Relaxed structures: P21 HfZrO4(10-2) [ferroelectric hafnia (210)] on Pnna BiNbO4(010)

1 cell of HfZrO4(10-2) on 2 of BiNbO4(010), with [010] along [001]; the film is strained by +0.0% and −1.6% in the plane and +0.8% along its normal. The learned potential PET-MAD placed the film on the substrate, for up to three pairs of terminations. DFT then relaxed up to 6 Å on each side of the interface, with the rest of the substrate held and the rest of the film rigid, and the same atoms of each slab alone.

The interface (16 Bi, 16 Hf, 16 Nb, 128 O and 16 Zr atoms), relaxed in r2SCAN+rVV10:
192
Lattice="4.9798 0 0 0 11.3611 0 0 0 56" pbc="T T F"
Bi 3.579 4.158 7.265
Bi 3.579 9.838 7.265
O 4.368 2.336 7.84
O 4.368 8.016 7.84
O 0.292 5.044 7.984
O 0.292 10.724 7.984
O 2.464 0.698 9.043
O 2.464 6.378 9.043
O 2.586 3.715 9.06
O 2.586 9.396 9.06
Nb 3.707 1.892 9.609
Nb 3.707 7.573 9.609
Nb 1.115 4.854 9.724
Nb 1.115 10.535 9.724
O 4.965 0.695 10.392
O 0.068 3.488 10.364
O 4.965 6.376 10.392
O 0.068 9.169 10.364
O 2.889 2.359 11.379
O 2.889 8.04 11.379
O 2.036 5.189 11.48
O 2.036 10.87 11.48
Bi 1.369 1.42 12.573
Bi 3.611 4.26 12.573
Bi 1.369 7.101 12.573
Bi 3.611 9.941 12.573
O 2.907 0.469 13.727
O 2.073 3.31 13.727
O 2.907 6.15 13.727
O 2.073 8.99 13.727
O 0.025 2.041 14.822
O 4.955 4.881 14.822
O 0.025 7.722 14.822
O 4.955 10.562 14.822
Nb 3.735 0.859 15.492
Nb 1.245 3.699 15.492
Nb 3.735 6.54 15.492
Nb 1.245 9.38 15.492
O 2.465 2.041 16.161
O 2.515 4.881 16.161
O 2.465 7.722 16.161
O 2.515 10.562 16.161
O 4.563 0.469 17.256
O 0.417 3.31 17.256
O 4.563 6.15 17.256
O 0.417 8.99 17.256
Bi 1.121 1.42 18.41
Bi 3.859 4.26 18.41
Bi 1.121 7.101 18.41
Bi 3.859 9.941 18.41
O 4.563 2.371 19.564
O 0.417 5.211 19.564
O 4.563 8.052 19.564
O 0.417 10.892 19.564
O 2.465 0.799 20.658
O 2.515 3.639 20.658
O 2.465 6.48 20.658
O 2.515 9.32 20.658
Nb 3.735 1.981 21.328
Nb 1.245 4.821 21.328
Nb 3.735 7.662 21.328
Nb 1.245 10.502 21.328
O 0.025 0.799 21.998
O 4.955 3.639 21.998
O 0.025 6.48 21.998
O 4.955 9.32 21.998
O 2.907 2.371 23.092
O 2.073 5.211 23.092
O 2.907 8.052 23.092
O 2.073 10.892 23.092
Bi 1.369 1.42 24.246
Bi 3.611 4.26 24.246
Bi 1.369 7.101 24.246
Bi 3.611 9.941 24.246
O 3.05 0.573 25.301
O 1.919 9.087 25.313
O 1.972 3.38 25.384
O 3.018 6.225 25.362
O 4.627 10.206 26.469
O 0.288 7.386 26.634
O 4.693 4.569 26.682
O 0.358 1.66 26.804
Nb 3.804 0.652 27.129
Nb 1.11 9.201 27.129
Nb 1.255 3.657 27.239
Nb 3.776 6.394 27.28
O 2.109 10.741 27.608
O 2.768 2.111 27.664
O 2.209 5.15 27.729
O 2.695 7.934 27.684
O 4.245 0.022 28.981
O 0.313 8.989 28.955
O 0.848 3.239 29.086
O 4.317 6.196 29.124
Bi 1.385 0.815 29.16
Bi 1.404 7.002 29.59
Hf 3.955 9.609 30.476
O 2.164 10.592 30.609
O 2.198 5.38 30.913
Zr 1.423 3.512 31.038
O 2.68 1.876 31.263
O 2.814 8.05 31.296
O 0.27 7.648 31.432
O 0.264 1.77 31.538
O 4.629 4.247 31.784
Zr 3.886 6.14 31.85
O 4.702 10.476 32.048
Hf 1.534 0.327 32.26
Hf 3.95 2.502 32.919
O 2.209 3.687 33.016
Zr 1.461 8.071 33.142
O 2.159 9.971 33.309
O 2.705 6.395 33.505
O 0.21 6.257 33.722
O 2.756 1.036 33.802
O 0.242 0.85 33.919
O 4.645 8.665 34.117
Zr 3.974 10.559 34.239
O 4.674 3.6 34.495
Hf 1.449 4.765 34.517
Hf 3.958 7.002 35.283
O 2.159 8.112 35.271
Zr 1.485 1.169 35.61
O 2.13 3.085 35.665
O 2.728 10.8 35.916
O 2.722 5.476 36.064
O 0.233 10.722 36.067
O 0.234 5.389 36.225
O 4.639 1.773 36.515
Zr 3.973 3.69 36.55
O 4.656 8.089 36.844
Hf 1.479 9.215 36.844
Hf 3.971 0.091 37.636
O 2.168 1.218 37.637
Zr 1.484 5.62 37.931
O 2.148 7.534 37.967
O 2.722 3.919 38.254
O 0.233 3.831 38.414
O 2.722 9.945 38.411
O 0.234 9.859 38.572
O 4.639 6.243 38.861
Zr 3.973 8.159 38.896
O 4.656 1.197 39.19
Hf 1.479 2.324 39.19
Hf 3.971 4.561 39.983
O 2.168 5.687 39.983
O 2.148 0.642 40.313
Zr 1.484 10.089 40.278
O 2.722 8.389 40.6
O 2.722 3.054 40.757
O 0.233 8.301 40.76
O 0.234 2.967 40.918
Zr 3.973 1.268 41.242
O 4.639 10.713 41.208
O 4.656 5.667 41.536
Hf 1.479 6.794 41.536
Hf 3.971 9.03 42.329
O 2.168 10.157 42.33
Zr 1.484 3.198 42.624
O 2.148 5.112 42.659
O 2.722 1.497 42.946
O 0.233 1.409 43.106
O 2.722 7.524 43.103
O 0.234 7.437 43.264
O 4.667 3.816 43.58
Zr 3.99 5.714 43.591
O 4.615 10.092 43.925
Hf 1.408 11.216 43.867
Hf 3.92 2.119 44.637
O 2.229 3.324 44.675
Zr 1.555 7.614 44.929
O 2.138 9.549 44.961
O 2.796 5.984 45.283
O 2.62 0.644 45.386
O 0.291 5.922 45.487
O 0.12 0.548 45.589
Zr 3.766 10.311 46.028
O 4.87 3.058 46.235
O 4.947 8.445 46.186
Hf 1.579 4.43 46.302
O 2.428 7.834 46.985
Hf 4.096 6.551 47.185
Zr 1.214 0.881 47.305
O 2.366 2.616 47.341
O 2.852 5.08 47.74
O 2.37 10.619 47.652
O 4.868 10.566 47.744
O 0.333 4.947 47.918
Hf 1.034 8.953 47.883
Zr 4.107 3.35 48.079
O 0.109 1.79 48.746
O 4.867 7.61 48.706

The strained slab of P21 HfZrO4(10-2) [ferroelectric hafnia (210)] alone (16 Hf, 64 O and 16 Zr atoms), relaxed in r2SCAN+rVV10:
96
Lattice="4.9798 0 0 0 11.3611 0 0 0 32" pbc="T T F"
O 2.607 5.106 6.845
O 2.377 10.648 6.885
Zr 1.609 3.541 7.49
O 2.822 1.955 7.663
Hf 3.512 9.3 7.705
O 0.358 1.811 7.844
O 2.367 7.689 7.847
O 4.852 7.634 7.946
O 4.858 4.279 8.251
Zr 3.691 6.007 8.284
Hf 1.607 0.348 8.399
O 4.915 10.419 8.606
Hf 4.066 2.471 9.279
O 2.377 3.843 9.343
O 2.451 9.818 9.402
Zr 1.267 7.948 9.556
O 2.602 6.353 10.005
O 2.784 0.985 10.094
O 0.122 6.246 10.202
O 0.307 0.918 10.298
O 4.607 8.704 10.621
Zr 4.043 10.649 10.643
O 4.71 3.575 10.916
Hf 1.425 4.775 10.944
Hf 3.891 7.039 11.716
O 2.109 8.16 11.669
Zr 1.496 1.182 11.991
O 2.169 3.081 12.012
O 2.716 10.823 12.289
O 2.717 5.483 12.48
O 0.228 10.73 12.484
O 0.229 5.397 12.641
O 4.634 1.781 12.931
Zr 3.968 3.697 12.966
O 4.651 8.096 13.26
Hf 1.474 9.223 13.26
Hf 3.966 0.099 14.053
O 2.163 1.225 14.053
Zr 1.479 5.627 14.348
O 2.143 7.541 14.383
O 2.717 3.926 14.67
O 0.228 3.838 14.83
O 2.717 9.953 14.827
O 0.229 9.866 14.988
O 4.634 6.251 15.278
Zr 3.968 8.167 15.312
O 4.651 1.205 15.606
Hf 1.474 2.331 15.606
Hf 3.966 4.568 16.399
O 2.163 5.695 16.4
O 2.143 0.649 16.729
Zr 1.479 10.097 16.694
O 2.717 8.396 17.016
O 2.717 3.062 17.173
O 0.228 8.308 17.176
O 0.229 2.975 17.334
O 4.634 10.72 17.624
Zr 3.968 1.276 17.658
O 4.651 5.674 17.953
Hf 1.474 6.801 17.952
Hf 3.966 9.038 18.745
O 2.163 10.165 18.746
Zr 1.479 3.205 19.04
O 2.143 5.119 19.076
O 2.717 1.505 19.363
O 0.228 1.417 19.522
O 2.717 7.531 19.519
O 0.229 7.445 19.68
O 4.662 3.823 19.996
Zr 3.985 5.722 20.007
O 4.61 10.1 20.341
Hf 1.403 11.223 20.283
Hf 3.914 2.126 21.053
O 2.224 3.331 21.091
Zr 1.55 7.622 21.345
O 2.133 9.556 21.377
O 2.791 5.991 21.7
O 2.615 0.651 21.802
O 0.286 5.929 21.903
O 0.115 0.555 22.005
Zr 3.761 10.318 22.444
O 4.942 8.453 22.602
O 4.865 3.066 22.651
Hf 1.574 4.438 22.718
O 2.423 7.842 23.401
Hf 4.091 6.559 23.601
Zr 1.209 0.889 23.721
O 2.361 2.623 23.758
O 2.365 10.627 24.068
O 2.847 5.087 24.157
O 4.863 10.574 24.16
O 0.328 4.954 24.334
Hf 1.029 8.96 24.299
Zr 4.102 3.358 24.495
O 4.862 7.617 25.123
O 0.104 1.797 25.162
